Relaxed structures: In0.25Ga0.75As0.3125Sb0.6875/In0.25Al0.75As0.5Sb0.5 on InAs(001)

Each layer is strained to the substrate's lattice, and an alloy is one quasirandom cell.

Bulk In0.25Al0.75As0.5Sb0.5, strained in its (001) plane (12 Al, 8 As, 4 In and 8 Sb atoms), relaxed in r2SCAN+rVV10:
32
Lattice="8.6069 0 0 0 8.6069 0 0 0 11.8314" pbc="T T T"
Al 4.3 4.341 0.541
Al 0.017 4.49 0.634
Al 4.388 8.556 0.64
In 8.517 8.449 0.767
Sb 6.427 4.433 2.112
Sb 2.191 4.359 2.182
As 6.305 8.465 2.175
Sb 2.271 8.578 2.264
In 6.433 2.058 3.609
Al 2.164 2.179 3.736
Al 6.313 6.555 3.711
Al 2.292 6.45 3.829
As 4.344 6.485 5.224
Sb 8.571 6.486 5.168
Sb 0.033 2.115 5.322
Sb 4.262 2.138 5.346
Al 4.412 4.463 6.65
Al 8.481 4.356 6.745
Al 0.007 8.537 6.848
Al 4.305 8.453 6.751
Sb 2.183 4.417 8.106
As 6.406 4.442 8.11
As 2.187 8.447 8.122
As 6.427 8.472 8.113
In 6.348 2.154 9.491
In 2.278 2.041 9.583
Al 6.43 6.458 9.588
Al 2.176 6.539 9.683
As 8.59 6.413 10.916
As 4.323 6.485 11.013
Sb 8.587 2.208 11.126
As 4.348 2.115 11.198

A superlattice of the two layers (18 Al, 16 As, 17 Ga, 13 In and 32 Sb atoms), relaxed in r2SCAN:
96
Lattice="8.6069 0 0 0 8.6069 0 0 0 35.9387" pbc="T T T"
Ga 0.016 4.335 0.711
Ga 4.301 4.416 0.717
Ga 4.321 8.536 0.766
In 8.554 8.603 0.812
Sb 6.466 4.322 2.187
As 6.333 8.601 2.182
Sb 2.155 4.328 2.271
Sb 2.236 8.598 2.383
In 6.417 2.048 3.794
Ga 2.187 2.183 3.841
Ga 2.148 6.434 3.834
In 6.462 6.571 3.812
Sb 0.088 2.116 5.422
Sb 0.108 6.491 5.442
Sb 4.202 6.478 5.405
Sb 4.217 2.13 5.486
Ga 0.048 4.304 6.904
Ga 4.278 4.344 6.882
Ga 0.167 8.604 7.014
Ga 4.166 8.561 6.994
Sb 6.442 4.395 8.331
Sb 6.458 8.504 8.345
Sb 2.19 4.302 8.45
As 2.181 8.584 8.478
Ga 2.259 2.042 9.851
In 6.341 2.152 9.921
Ga 2.173 6.536 9.905
Ga 6.439 6.442 9.963
As 0.025 6.409 11.225
Sb 0.115 2.204 11.329
As 4.279 6.484 11.296
As 4.178 2.103 11.388
Ga 4.216 4.316 12.6
Ga 0.097 4.435 12.692
Ga 4.304 8.574 12.731
In 8.549 8.487 12.829
Sb 6.431 4.319 13.999
As 6.305 8.582 14.16
Sb 2.193 4.339 14.301
Sb 2.244 8.576 14.384
In 6.425 2.105 15.674
In 6.364 6.488 15.717
Ga 2.18 2.163 15.835
Ga 2.229 6.442 15.875
Sb 0.048 6.391 17.295
Sb 4.264 2.13 17.431
Sb 0.04 2.192 17.353
Sb 4.247 6.455 17.502
Al 0.021 4.325 18.909
Al 4.346 0.004 19.014
Al 4.283 4.274 18.954
In 8.564 8.559 19.008
Sb 6.459 4.38 20.417
As 6.346 8.497 20.429
Sb 2.15 4.304 20.518
Sb 2.24 0.007 20.61
In 6.442 2.035 21.93
Al 6.341 6.56 21.941
Al 2.152 2.176 22.098
Al 2.267 6.439 22.096
As 4.353 6.482 23.439
Sb 8.563 6.487 23.43
Sb 0.022 2.115 23.64
Sb 4.271 2.136 23.645
Al 4.417 4.48 24.89
Al 8.472 4.37 25.006
Al 4.309 8.435 24.986
Al 0.002 8.526 25.105
Sb 2.185 4.426 26.333
As 6.401 4.451 26.345
As 2.189 8.441 26.336
As 6.424 8.467 26.336
In 6.354 2.152 27.692
In 2.275 2.035 27.783
Al 6.431 6.465 27.793
Al 2.176 6.55 27.889
As 8.587 6.426 29.096
As 4.327 6.502 29.178
Sb 8.587 2.211 29.325
As 4.35 2.109 29.375
Al 4.297 4.355 30.487
Al 0.018 4.509 30.63
Al 4.404 8.552 30.637
In 8.495 8.444 30.785
Sb 6.4 4.469 32.05
Sb 2.217 4.395 32.124
As 6.292 8.462 32.205
Sb 2.279 8.566 32.219
In 6.408 2.118 33.537
Al 2.196 2.194 33.607
Al 6.277 6.523 33.716
Al 2.321 6.461 33.795
Sb 0.065 2.221 35.121
Sb 8.588 6.414 35.067
Sb 4.237 2.166 35.259
As 4.318 6.484 35.258
